Relaxed structures from a DFT study of SF6 adsorbed on β-Si3N4(0001) with 6.0 F and 6.0 NH per nm²

They can include metastable forms and reference structures, such as a clean host or a free molecule. Learned potentials proposed many of the starting structures, and made any amorphous part.

A slab (F15H27N60SSi45), relaxed in r2SCAN+rVV10 with the first 60 atoms held:
148
Lattice="13.1581 0 0 -6.5791 11.3953 0 0 0 29" pbc="T T F"
H 10.907 0.976 5
H 6.859 1.361 5
H 1.971 1.461 5
H 4.328 4.775 5
H 0.28 5.159 5
H 8.55 5.26 5
H -2.251 8.573 5
H 6.859 8.957 5
H 1.971 9.058 5
H 4.546 1.866 5.36
H -0.657 2.727 5.36
H 9.268 3.005 5.359
H -2.033 5.664 5.36
H 5.922 6.525 5.36
H 2.689 6.803 5.359
H 4.546 9.463 5.36
H -0.657 10.323 5.36
H -3.89 10.602 5.359
N 8.772 0 6.197
Si 10.487 0.212 6.197
Si 7.731 1.379 6.197
Si 1.52 2.207 6.197
N -0.203 2.392 6.197
N 4.609 2.426 6.197
N 8.752 2.779 6.197
N 2.193 3.798 6.197
Si 3.908 4.011 6.197
Si 1.152 5.177 6.197
Si 8.099 6.006 6.197
N -1.97 6.225 6.197
N 6.376 6.191 6.197
N 2.173 6.577 6.197
N -4.386 7.597 6.197
Si -2.672 7.809 6.197
Si 7.731 8.975 6.197
Si 1.52 9.804 6.197
N -0.203 9.989 6.197
N 4.609 10.023 6.197
N -4.406 10.375 6.197
N 4.386 0 7.649
N 10.985 1.02 7.649
N 1.97 1.372 7.649
N 6.782 1.406 7.649
Si 5.059 1.591 7.649
Si -1.152 2.42 7.649
Si 9.251 3.586 7.649
N -2.193 3.799 7.649
N 4.406 4.818 7.649
N 0.203 5.205 7.649
N 8.549 5.171 7.649
Si -1.52 5.389 7.649
Si 5.427 6.218 7.649
Si 2.672 7.384 7.649
N 4.386 7.597 7.649
N -2.173 8.617 7.649
N 1.97 8.969 7.649
N 6.782 9.003 7.649
Si 5.059 9.188 7.649
Si -1.152 10.017 7.649
Si -3.908 11.183 7.649
N 8.772 0 9.104
Si 10.488 0.202 9.092
Si 7.738 1.385 9.093
Si 1.51 2.21 9.092
N -0.218 2.386 9.104
N 4.622 2.416 9.105
N 8.755 2.794 9.103
N 2.193 3.798 9.104
Si 3.91 4 9.093
Si 1.16 5.184 9.092
Si 8.089 6.01 9.092
N -1.958 6.215 9.104
N 6.36 6.185 9.104
N 2.176 6.592 9.104
N -4.386 7.597 9.104
Si -2.67 7.799 9.092
Si 7.739 8.982 9.093
Si 1.509 9.807 9.093
N -0.219 9.983 9.104
N 4.621 10.013 9.104
N -4.403 10.391 9.104
N 10.949 1.028 10.536
N 1.994 1.398 10.537
N 6.793 1.373 10.538
N 4.37 4.826 10.537
N 0.214 5.169 10.536
N 8.574 5.197 10.536
N -2.208 8.625 10.536
N 1.994 8.995 10.537
N 6.793 8.969 10.537
Si 5.076 1.589 10.572
Si -1.163 2.406 10.569
Si 9.245 3.603 10.568
Si -1.502 5.386 10.569
Si 5.416 6.204 10.571
Si 2.664 7.4 10.571
Si 5.077 9.185 10.571
Si -1.162 10.003 10.572
Si -3.914 11.198 10.571
N 4.386 0 10.673
N -2.193 3.798 10.669
N 4.386 7.597 10.674
N -0.143 2.355 11.943
N 4.611 2.499 11.947
N 8.692 2.744 11.943
N 6.438 6.15 11.945
N -1.968 6.295 11.943
N 2.107 6.542 11.945
N -0.141 9.952 11.946
N 4.612 10.097 11.945
N -4.469 10.339 11.946
Si 10.465 0.23 11.981
Si 7.73 1.353 11.981
Si 1.543 2.218 11.98
Si 3.885 4.027 11.982
Si 1.147 5.148 11.981
Si 8.125 6.015 11.981
Si -2.694 7.823 11.978
Si 7.727 8.947 11.981
Si 1.545 9.815 11.982
N 8.773 0 12.133
N 2.192 3.797 12.133
N -4.386 7.596 12.133
H 4.626 1.97 12.81
H -0.61 2.588 12.811
H 9.13 3.031 12.81
H -1.938 5.774 12.81
H 5.972 6.389 12.812
H 2.546 6.827 12.812
H 4.639 9.574 12.812
H -0.607 10.207 12.809
H -4.016 10.613 12.809
F 10.925 1.072 13.255
F 6.781 1.341 13.261
F 2.032 1.399 13.257
F 4.343 4.87 13.255
F 0.188 5.126 13.255
F 8.624 5.197 13.255
F -2.23 8.656 13.254
F 6.769 8.922 13.256
F 2.044 8.996 13.256
F 4.423 0.049 14.158
F -3.478 10.202 15.447
F -1.267 9.974 15.576
S -2.271 11.174 15.722
F 3.309 0.982 15.848
F 5.513 0.754 15.971
F -2.388 10.899 17.262

A slab (F15H27N60SSi45), relaxed in r2SCAN+rVV10 with the first 60 atoms held:
148
Lattice="13.1581 0 0 -6.5791 11.3953 0 0 0 29" pbc="T T F"
H 10.907 0.976 5
H 6.859 1.361 5
H 1.971 1.461 5
H 4.328 4.775 5
H 0.28 5.159 5
H 8.55 5.26 5
H -2.251 8.573 5
H 6.859 8.957 5
H 1.971 9.058 5
H 4.546 1.866 5.36
H -0.657 2.727 5.36
H 9.268 3.005 5.359
H -2.033 5.664 5.36
H 5.922 6.525 5.36
H 2.689 6.803 5.359
H 4.546 9.463 5.36
H -0.657 10.323 5.36
H -3.89 10.602 5.359
N 8.772 0 6.197
Si 10.487 0.212 6.197
Si 7.731 1.379 6.197
Si 1.52 2.207 6.197
N -0.203 2.392 6.197
N 4.609 2.426 6.197
N 8.752 2.779 6.197
N 2.193 3.798 6.197
Si 3.908 4.011 6.197
Si 1.152 5.177 6.197
Si 8.099 6.006 6.197
N -1.97 6.225 6.197
N 6.376 6.191 6.197
N 2.173 6.577 6.197
N -4.386 7.597 6.197
Si -2.672 7.809 6.197
Si 7.731 8.975 6.197
Si 1.52 9.804 6.197
N -0.203 9.989 6.197
N 4.609 10.023 6.197
N -4.406 10.375 6.197
N 4.386 0 7.649
N 10.985 1.02 7.649
N 1.97 1.372 7.649
N 6.782 1.406 7.649
Si 5.059 1.591 7.649
Si -1.152 2.42 7.649
Si 9.251 3.586 7.649
N -2.193 3.799 7.649
N 4.406 4.818 7.649
N 0.203 5.205 7.649
N 8.549 5.171 7.649
Si -1.52 5.389 7.649
Si 5.427 6.218 7.649
Si 2.672 7.384 7.649
N 4.386 7.597 7.649
N -2.173 8.617 7.649
N 1.97 8.969 7.649
N 6.782 9.003 7.649
Si 5.059 9.188 7.649
Si -1.152 10.017 7.649
Si -3.908 11.183 7.649
N 8.771 0 9.104
Si 10.488 0.202 9.092
Si 7.738 1.385 9.093
Si 1.51 2.211 9.092
N -0.218 2.387 9.104
N 4.622 2.416 9.105
N 8.755 2.794 9.104
N 2.193 3.798 9.104
Si 3.91 4 9.093
Si 1.16 5.184 9.092
Si 8.088 6.01 9.092
N -1.958 6.215 9.104
N 6.36 6.185 9.105
N 2.176 6.592 9.104
N -4.386 7.597 9.104
Si -2.67 7.799 9.092
Si 7.738 8.983 9.093
Si 1.509 9.807 9.093
N -0.219 9.983 9.105
N 4.621 10.013 9.104
N -4.403 10.391 9.104
N 10.949 1.028 10.536
N 1.994 1.398 10.536
N 6.793 1.373 10.538
N 4.37 4.826 10.537
N 0.214 5.17 10.536
N 8.573 5.197 10.536
N -2.208 8.625 10.536
N 1.994 8.995 10.537
N 6.793 8.969 10.537
Si 5.076 1.589 10.572
Si -1.164 2.406 10.569
Si 9.244 3.603 10.569
Si -1.502 5.387 10.569
Si 5.416 6.204 10.572
Si 2.664 7.4 10.571
Si 5.076 9.186 10.571
Si -1.162 10.003 10.572
Si -3.914 11.198 10.571
N 4.386 0 10.673
N -2.193 3.799 10.669
N 4.386 7.597 10.674
N -0.144 2.356 11.943
N 4.61 2.498 11.947
N 8.692 2.745 11.943
N 6.437 6.15 11.946
N -1.968 6.296 11.944
N 2.107 6.542 11.946
N -0.142 9.951 11.947
N 4.612 10.097 11.946
N -4.468 10.339 11.945
Si 10.464 0.23 11.981
Si 7.729 1.354 11.982
Si 1.542 2.218 11.979
Si 3.885 4.027 11.982
Si 1.147 5.148 11.981
Si 8.124 6.016 11.981
Si -2.695 7.824 11.979
Si 7.728 8.948 11.982
Si 1.545 9.816 11.982
N 8.772 0.001 12.133
N 2.192 3.797 12.134
N 8.771 7.596 12.133
H 4.623 1.967 12.809
H -0.61 2.59 12.811
H 9.128 3.032 12.81
H -1.941 5.774 12.81
H 5.971 6.389 12.813
H 2.548 6.825 12.812
H 4.639 9.575 12.812
H -0.608 10.202 12.81
H -4.016 10.615 12.809
F 10.924 1.072 13.255
F 6.78 1.341 13.261
F 2.029 1.396 13.255
F 4.343 4.869 13.256
F 0.188 5.126 13.255
F 8.624 5.197 13.255
F -2.234 8.659 13.256
F 6.769 8.925 13.257
F 2.045 8.997 13.256
F 4.459 0.033 14.172
F -3.803 10.6 15.37
F 3.443 1.303 15.696
F -1.726 9.894 15.741
S -2.434 11.294 15.727
F 5.515 0.593 16.055
F -2.753 11.158 17.257

A slab (F15H27N60SSi45), relaxed in r2SCAN+rVV10 with the first 60 atoms held:
148
Lattice="13.1581 0 0 -6.5791 11.3953 0 0 0 29" pbc="T T F"
H 10.907 0.976 5
H 6.859 1.361 5
H 1.971 1.461 5
H 4.328 4.775 5
H 0.28 5.159 5
H 8.55 5.26 5
H -2.251 8.573 5
H 6.859 8.957 5
H 1.971 9.058 5
H 4.546 1.866 5.36
H -0.657 2.727 5.36
H 9.268 3.005 5.359
H -2.033 5.664 5.36
H 5.922 6.525 5.36
H 2.689 6.803 5.359
H 4.546 9.463 5.36
H -0.657 10.323 5.36
H -3.89 10.602 5.359
N 8.772 0 6.197
Si 10.487 0.212 6.197
Si 7.731 1.379 6.197
Si 1.52 2.207 6.197
N -0.203 2.392 6.197
N 4.609 2.426 6.197
N 8.752 2.779 6.197
N 2.193 3.798 6.197
Si 3.908 4.011 6.197
Si 1.152 5.177 6.197
Si 8.099 6.006 6.197
N -1.97 6.225 6.197
N 6.376 6.191 6.197
N 2.173 6.577 6.197
N -4.386 7.597 6.197
Si -2.672 7.809 6.197
Si 7.731 8.975 6.197
Si 1.52 9.804 6.197
N -0.203 9.989 6.197
N 4.609 10.023 6.197
N -4.406 10.375 6.197
N 4.386 0 7.649
N 10.985 1.02 7.649
N 1.97 1.372 7.649
N 6.782 1.406 7.649
Si 5.059 1.591 7.649
Si -1.152 2.42 7.649
Si 9.251 3.586 7.649
N -2.193 3.799 7.649
N 4.406 4.818 7.649
N 0.203 5.205 7.649
N 8.549 5.171 7.649
Si -1.52 5.389 7.649
Si 5.427 6.218 7.649
Si 2.672 7.384 7.649
N 4.386 7.597 7.649
N -2.173 8.617 7.649
N 1.97 8.969 7.649
N 6.782 9.003 7.649
Si 5.059 9.188 7.649
Si -1.152 10.017 7.649
Si -3.908 11.183 7.649
N 8.772 0 9.104
Si 10.488 0.202 9.092
Si 7.738 1.386 9.093
Si 1.51 2.21 9.093
N -0.219 2.386 9.104
N 4.621 2.416 9.105
N 8.755 2.795 9.104
N 2.193 3.798 9.104
Si 3.909 4 9.093
Si 1.159 5.184 9.092
Si 8.089 6.009 9.093
N -1.958 6.214 9.105
N 6.36 6.185 9.104
N 2.176 6.592 9.104
N -4.386 7.597 9.104
Si -2.669 7.799 9.093
Si 7.739 8.982 9.092
Si 1.51 9.808 9.093
N -0.219 9.983 9.105
N 4.621 10.013 9.104
N -4.403 10.391 9.105
N 10.95 1.027 10.536
N 1.994 1.399 10.538
N 6.793 1.372 10.538
N 4.37 4.826 10.537
N 0.213 5.17 10.537
N 8.572 5.197 10.538
N -2.208 8.624 10.538
N 1.994 8.995 10.537
N 6.793 8.968 10.536
Si 5.077 1.589 10.572
Si -1.163 2.406 10.571
Si 9.243 3.602 10.572
Si -1.503 5.387 10.572
Si 5.415 6.204 10.57
Si 2.664 7.401 10.57
Si 5.076 9.184 10.569
Si -1.162 10.002 10.572
Si -3.915 11.199 10.572
N 4.386 0 10.674
N -2.194 3.798 10.673
N 4.385 7.596 10.67
N -0.142 2.356 11.945
N 4.613 2.5 11.947
N 8.69 2.743 11.947
N 6.435 6.154 11.945
N -1.97 6.296 11.948
N 2.109 6.542 11.945
N -0.141 9.95 11.947
N 4.61 10.092 11.943
N -4.472 10.341 11.946
Si 10.466 0.226 11.98
Si 7.729 1.351 11.983
Si 1.544 2.218 11.983
Si 3.885 4.028 11.982
Si 1.149 5.149 11.98
Si 8.121 6.017 11.983
Si -2.694 7.825 11.983
Si 7.726 8.948 11.982
Si 1.546 9.814 11.982
N 8.773 -0.001 12.136
N 2.193 3.798 12.135
N -4.387 7.597 12.135
H 4.643 1.978 12.814
H -0.607 2.604 12.81
H 9.139 3.023 12.811
H -1.955 5.766 12.811
H 5.967 6.385 12.812
H 2.545 6.829 12.812
H 4.644 9.572 12.811
H -0.608 10.184 12.814
H -4.038 10.63 12.814
F 10.935 1.059 13.254
F 6.77 1.329 13.257
F 2.041 1.4 13.258
F 4.346 4.87 13.256
F 0.193 5.13 13.255
F 8.608 5.2 13.261
F -2.235 8.667 13.257
F 6.767 8.927 13.256
F 2.043 8.994 13.256
F 10.878 3.826 14.245
F -0.579 2.814 15.265
F 10.486 2.232 15.752
S -1.867 3.579 15.761
F -1.068 4.929 15.755
F 10.003 4.343 16.23
F -1.449 3.328 17.253

A slab (F15H27N60SSi45), relaxed in r2SCAN+rVV10 with the first 60 atoms held:
148
Lattice="13.1581 0 0 -6.5791 11.3953 0 0 0 29" pbc="T T F"
H 10.907 0.976 5
H 6.859 1.361 5
H 1.971 1.461 5
H 4.328 4.775 5
H 0.28 5.159 5
H 8.55 5.26 5
H -2.251 8.573 5
H 6.859 8.957 5
H 1.971 9.058 5
H 4.546 1.866 5.36
H -0.657 2.727 5.36
H 9.268 3.005 5.359
H -2.033 5.664 5.36
H 5.922 6.525 5.36
H 2.689 6.803 5.359
H 4.546 9.463 5.36
H -0.657 10.323 5.36
H -3.89 10.602 5.359
N 8.772 0 6.197
Si 10.487 0.212 6.197
Si 7.731 1.379 6.197
Si 1.52 2.207 6.197
N -0.203 2.392 6.197
N 4.609 2.426 6.197
N 8.752 2.779 6.197
N 2.193 3.798 6.197
Si 3.908 4.011 6.197
Si 1.152 5.177 6.197
Si 8.099 6.006 6.197
N -1.97 6.225 6.197
N 6.376 6.191 6.197
N 2.173 6.577 6.197
N -4.386 7.597 6.197
Si -2.672 7.809 6.197
Si 7.731 8.975 6.197
Si 1.52 9.804 6.197
N -0.203 9.989 6.197
N 4.609 10.023 6.197
N -4.406 10.375 6.197
N 4.386 0 7.649
N 10.985 1.02 7.649
N 1.97 1.372 7.649
N 6.782 1.406 7.649
Si 5.059 1.591 7.649
Si -1.152 2.42 7.649
Si 9.251 3.586 7.649
N -2.193 3.799 7.649
N 4.406 4.818 7.649
N 0.203 5.205 7.649
N 8.549 5.171 7.649
Si -1.52 5.389 7.649
Si 5.427 6.218 7.649
Si 2.672 7.384 7.649
N 4.386 7.597 7.649
N -2.173 8.617 7.649
N 1.97 8.969 7.649
N 6.782 9.003 7.649
Si 5.059 9.188 7.649
Si -1.152 10.017 7.649
Si -3.908 11.183 7.649
N 8.771 0 9.104
Si 10.488 0.202 9.092
Si 7.738 1.385 9.092
Si 1.51 2.211 9.092
N -0.218 2.387 9.104
N 4.621 2.416 9.104
N 8.755 2.794 9.103
N 2.193 3.798 9.104
Si 3.91 4 9.093
Si 1.16 5.184 9.092
Si 8.089 6.01 9.092
N -1.958 6.215 9.104
N 6.36 6.185 9.104
N 2.177 6.593 9.104
N -4.386 7.598 9.104
Si -2.67 7.8 9.092
Si 7.739 8.983 9.093
Si 1.509 9.808 9.092
N -0.219 9.983 9.104
N 4.621 10.013 9.104
N -4.403 10.391 9.104
N 10.949 1.028 10.536
N 1.994 1.398 10.536
N 6.793 1.373 10.537
N 4.371 4.826 10.537
N 0.214 5.17 10.536
N 8.574 5.197 10.536
N -2.208 8.624 10.537
N 1.995 8.996 10.537
N 6.793 8.969 10.537
Si 5.076 1.589 10.572
Si -1.163 2.406 10.569
Si 9.245 3.603 10.569
Si -1.502 5.387 10.569
Si 5.417 6.204 10.571
Si 2.665 7.401 10.571
Si 5.077 9.186 10.571
Si -1.162 10.003 10.572
Si -3.914 11.199 10.572
N 4.386 0 10.673
N -2.193 3.799 10.668
N 4.386 7.597 10.674
N -0.143 2.356 11.943
N 4.609 2.498 11.946
N 8.692 2.745 11.943
N 6.438 6.15 11.946
N -1.969 6.295 11.943
N 2.107 6.543 11.946
N -0.141 9.951 11.946
N 4.612 10.098 11.945
N -4.469 10.341 11.946
Si 10.464 0.231 11.981
Si 7.729 1.354 11.981
Si 1.543 2.22 11.979
Si 3.885 4.027 11.982
Si 1.147 5.15 11.981
Si 8.125 6.016 11.981
Si -2.693 7.823 11.981
Si 7.728 8.948 11.982
Si 1.545 9.816 11.981
N 8.772 0.001 12.134
N 2.192 3.799 12.133
N -4.386 7.596 12.133
H 4.617 1.966 12.808
H -0.61 2.591 12.81
H 9.127 3.033 12.81
H -1.938 5.773 12.811
H 5.972 6.388 12.812
H 2.547 6.828 12.812
H 4.638 9.575 12.812
H -0.607 10.201 12.81
H -4.019 10.619 12.809
F 10.925 1.072 13.255
F 6.778 1.343 13.258
F 2.032 1.401 13.255
F 4.344 4.868 13.257
F 0.188 5.127 13.255
F 8.624 5.197 13.255
F -2.23 8.653 13.26
F 6.769 8.925 13.256
F 2.045 8.998 13.255
F -2.149 11.35 14.137
F 3.983 1.684 15.464
F -3.865 11.252 15.552
S 4.25 0.152 15.706
F 5.787 0.442 15.838
F -2.058 10.017 15.922
F 4.066 0.354 17.25
